Relaxed structures from a DFT study of atomic H adsorbed on Rh(111) precovered with 6.0 Cl per nm²

They can include metastable forms and reference structures, such as a clean host or a free molecule. Learned potentials proposed many of the starting structures, and made any amorphous part.

A slab (Cl6HRh64), relaxed in rev-vdW-DF2 with the first 32 atoms held:
71
Lattice="10.7803 0 0 -5.3901 9.336 0 0 0 22.5" pbc="T T F"
Rh 0 1.556 6
Rh 2.695 1.556 6
Rh 5.39 1.556 6
Rh 8.085 1.556 6
Rh -1.347 3.89 6
Rh 1.347 3.89 6
Rh 4.043 3.89 6
Rh 6.738 3.89 6
Rh -2.695 6.224 6
Rh 0 6.224 6
Rh 2.695 6.224 6
Rh 5.39 6.224 6
Rh -4.043 8.558 6
Rh -1.348 8.558 6
Rh 1.348 8.558 6
Rh 4.043 8.558 6
Rh 1.347 0.778 8.2
Rh 4.043 0.778 8.2
Rh 6.738 0.778 8.2
Rh 9.433 0.778 8.2
Rh 0 3.112 8.2
Rh 2.695 3.112 8.2
Rh 5.39 3.112 8.2
Rh 8.085 3.112 8.2
Rh -1.347 5.446 8.2
Rh 1.347 5.446 8.2
Rh 4.043 5.446 8.2
Rh 6.738 5.446 8.2
Rh -2.695 7.78 8.2
Rh 0 7.78 8.2
Rh 2.695 7.78 8.2
Rh 5.39 7.78 8.2
Rh 2.693 0.001 10.342
Rh -0.003 0.004 10.39
Rh 5.39 0.005 10.399
Rh 8.078 0.001 10.353
Rh 1.35 2.335 10.352
Rh 4.035 2.333 10.362
Rh 6.74 2.34 10.403
Rh 9.425 2.332 10.355
Rh -2.688 4.663 10.371
Rh 0 4.679 10.357
Rh 2.696 4.662 10.404
Rh 5.381 4.671 10.363
Rh -1.344 7.001 10.406
Rh 1.347 7.006 10.353
Rh 4.048 6.999 10.415
Rh 6.732 7.009 10.363
Rh 0.003 1.546 12.51
Rh 2.681 1.544 12.524
Rh -1.355 3.896 12.537
Rh 1.365 3.884 12.521
Rh 6.768 3.88 12.528
Rh -2.662 6.22 12.531
Rh -4.058 8.565 12.54
Rh 5.381 1.594 12.608
Rh 8.074 1.551 12.559
Rh 4.021 3.883 12.562
Rh 0.001 6.239 12.56
Rh 2.705 6.216 12.568
Rh 5.368 6.244 12.556
Rh -1.386 8.541 12.602
Rh 1.367 8.546 12.562
Rh 4.044 8.556 12.567
H 0.03 9.324 13.476
Cl -0.001 3.117 14.392
Cl 6.781 5.514 14.402
Cl 8.588 0.281 14.534
Cl 1.366 6.451 14.531
Cl -2.833 9.172 14.488
Cl 4.636 2.776 14.573

A slab (Cl6HRh64), relaxed in rev-vdW-DF2 with the first 32 atoms held:
71
Lattice="10.7803 0 0 -5.3901 9.336 0 0 0 22.5" pbc="T T F"
Rh 0 1.556 6
Rh 2.695 1.556 6
Rh 5.39 1.556 6
Rh 8.085 1.556 6
Rh -1.347 3.89 6
Rh 1.347 3.89 6
Rh 4.043 3.89 6
Rh 6.738 3.89 6
Rh -2.695 6.224 6
Rh 0 6.224 6
Rh 2.695 6.224 6
Rh 5.39 6.224 6
Rh -4.043 8.558 6
Rh -1.348 8.558 6
Rh 1.348 8.558 6
Rh 4.043 8.558 6
Rh 1.347 0.778 8.2
Rh 4.043 0.778 8.2
Rh 6.738 0.778 8.2
Rh 9.433 0.778 8.2
Rh 0 3.112 8.2
Rh 2.695 3.112 8.2
Rh 5.39 3.112 8.2
Rh 8.085 3.112 8.2
Rh -1.347 5.446 8.2
Rh 1.347 5.446 8.2
Rh 4.043 5.446 8.2
Rh 6.738 5.446 8.2
Rh -2.695 7.78 8.2
Rh 0 7.78 8.2
Rh 2.695 7.78 8.2
Rh 5.39 7.78 8.2
Rh -0.003 0.006 10.338
Rh 2.69 4.672 10.34
Rh 5.386 0.002 10.356
Rh -1.343 2.329 10.364
Rh 1.352 2.336 10.404
Rh 4.036 2.342 10.358
Rh 6.728 2.326 10.374
Rh -0.011 4.664 10.411
Rh 5.396 4.658 10.385
Rh 8.081 4.67 10.358
Rh -1.359 6.992 10.372
Rh 1.35 6.997 10.37
Rh 4.041 7.004 10.415
Rh 6.728 7.012 10.359
Rh -2.687 9.327 10.382
Rh 2.678 9.326 10.423
Rh 8.059 1.544 12.536
Rh 0.019 1.567 12.545
Rh 4.033 3.916 12.535
Rh 6.714 3.873 12.521
Rh -0.041 6.191 12.54
Rh -1.377 8.54 12.515
Rh -4.05 8.584 12.531
Rh 2.708 1.566 12.553
Rh 5.371 1.577 12.561
Rh -1.33 3.886 12.554
Rh 1.331 3.9 12.556
Rh -2.718 6.239 12.559
Rh 2.715 6.204 12.576
Rh 5.408 6.226 12.559
Rh 1.337 8.573 12.593
Rh 4.06 8.586 12.587
H 2.741 7.794 13.512
Cl 8.14 3.024 14.412
Cl -0.08 7.678 14.419
Cl 0.022 0.133 14.465
Cl 4.038 1.536 14.547
Cl 2.571 4.701 14.472
Cl 6.725 6.177 14.551

A slab (Cl6HRh64), relaxed in rev-vdW-DF2 with the first 32 atoms held:
71
Lattice="10.7803 0 0 -5.3901 9.336 0 0 0 22.5" pbc="T T F"
Rh 0 1.556 6
Rh 2.695 1.556 6
Rh 5.39 1.556 6
Rh 8.085 1.556 6
Rh -1.347 3.89 6
Rh 1.347 3.89 6
Rh 4.043 3.89 6
Rh 6.738 3.89 6
Rh -2.695 6.224 6
Rh 0 6.224 6
Rh 2.695 6.224 6
Rh 5.39 6.224 6
Rh -4.043 8.558 6
Rh -1.348 8.558 6
Rh 1.348 8.558 6
Rh 4.043 8.558 6
Rh 1.347 0.778 8.2
Rh 4.043 0.778 8.2
Rh 6.738 0.778 8.2
Rh 9.433 0.778 8.2
Rh 0 3.112 8.2
Rh 2.695 3.112 8.2
Rh 5.39 3.112 8.2
Rh 8.085 3.112 8.2
Rh -1.347 5.446 8.2
Rh 1.347 5.446 8.2
Rh 4.043 5.446 8.2
Rh 6.738 5.446 8.2
Rh -2.695 7.78 8.2
Rh 0 7.78 8.2
Rh 2.695 7.78 8.2
Rh 5.39 7.78 8.2
Rh 1.349 2.339 10.341
Rh -1.35 7.008 10.346
Rh -0.003 0.006 10.359
Rh 2.691 0 10.397
Rh 8.091 0.003 10.408
Rh 4.048 2.334 10.404
Rh 6.729 2.329 10.357
Rh 9.431 2.332 10.354
Rh -2.694 4.676 10.355
Rh 0.003 4.673 10.4
Rh 2.687 4.668 10.362
Rh 5.4 4.663 10.37
Rh 1.358 7.002 10.423
Rh 4.034 7.011 10.36
Rh 6.724 6.997 10.387
Rh -0.01 9.33 10.369
Rh 0.013 1.573 12.523
Rh 8.108 1.553 12.523
Rh -1.33 3.903 12.516
Rh 1.333 3.887 12.543
Rh 4.067 3.855 12.53
Rh 6.734 3.897 12.534
Rh -2.71 6.235 12.536
Rh 5.412 6.204 12.524
Rh -1.383 8.554 12.543
Rh 5.364 1.541 12.562
Rh 2.696 1.562 12.561
Rh -0.031 6.216 12.611
Rh 2.701 6.213 12.589
Rh -4.057 8.566 12.553
Rh 1.346 8.585 12.615
Rh 4.051 8.588 12.563
H 1.409 6.976 13.525
Cl 8.128 3.196 14.396
Cl 4.061 5.318 14.427
Cl 1.485 2.441 14.462
Cl -1.488 6.864 14.485
Cl 5.395 8.544 14.543
Cl 6.011 0.449 14.574

A slab (Cl6HRh64), relaxed in rev-vdW-DF2 with the first 32 atoms held:
71
Lattice="10.7803 0 0 -5.3901 9.336 0 0 0 22.5" pbc="T T F"
Rh 0 1.556 6
Rh 2.695 1.556 6
Rh 5.39 1.556 6
Rh 8.085 1.556 6
Rh -1.347 3.89 6
Rh 1.347 3.89 6
Rh 4.043 3.89 6
Rh 6.738 3.89 6
Rh -2.695 6.224 6
Rh 0 6.224 6
Rh 2.695 6.224 6
Rh 5.39 6.224 6
Rh -4.043 8.558 6
Rh -1.348 8.558 6
Rh 1.348 8.558 6
Rh 4.043 8.558 6
Rh 1.347 0.778 8.2
Rh 4.043 0.778 8.2
Rh 6.738 0.778 8.2
Rh 9.433 0.778 8.2
Rh 0 3.112 8.2
Rh 2.695 3.112 8.2
Rh 5.39 3.112 8.2
Rh 8.085 3.112 8.2
Rh -1.347 5.446 8.2
Rh 1.347 5.446 8.2
Rh 4.043 5.446 8.2
Rh 6.738 5.446 8.2
Rh -2.695 7.78 8.2
Rh 0 7.78 8.2
Rh 2.695 7.78 8.2
Rh 5.39 7.78 8.2
Rh 2.694 0.016 10.373
Rh 5.371 0.004 10.417
Rh 8.078 0.003 10.35
Rh -1.354 2.35 10.374
Rh 1.331 2.328 10.37
Rh 4.046 2.336 10.362
Rh 6.749 2.328 10.376
Rh 0.006 4.665 10.371
Rh 2.697 4.668 10.36
Rh 5.377 4.661 10.385
Rh 8.073 4.681 10.404
Rh -1.346 7.001 10.367
Rh 1.338 6.99 10.4
Rh 4.031 7.017 10.371
Rh 6.728 6.99 10.372
Rh -5.383 9.33 10.366
Rh 2.68 1.546 12.534
Rh 0.005 1.558 12.53
Rh 8.089 1.566 12.525
Rh 1.338 3.886 12.523
Rh 4.039 3.886 12.511
Rh -2.74 6.209 12.535
Rh 1.353 8.531 12.548
Rh -4.054 8.57 12.52
Rh 4.034 8.558 12.52
Rh 5.427 1.561 12.619
Rh -1.339 3.906 12.554
Rh 6.745 3.889 12.562
Rh 0.031 6.202 12.569
Rh 5.37 6.236 12.56
Rh 2.692 6.261 12.571
Rh -1.348 8.569 12.594
H 0.034 9.269 13.55
Cl 9.461 0.812 14.417
Cl 2.561 3.001 14.424
Cl -2.816 7.832 14.423
Cl 4.063 6.241 14.547
Cl 6.1 2.843 14.575
Cl -0.697 5.04 14.554
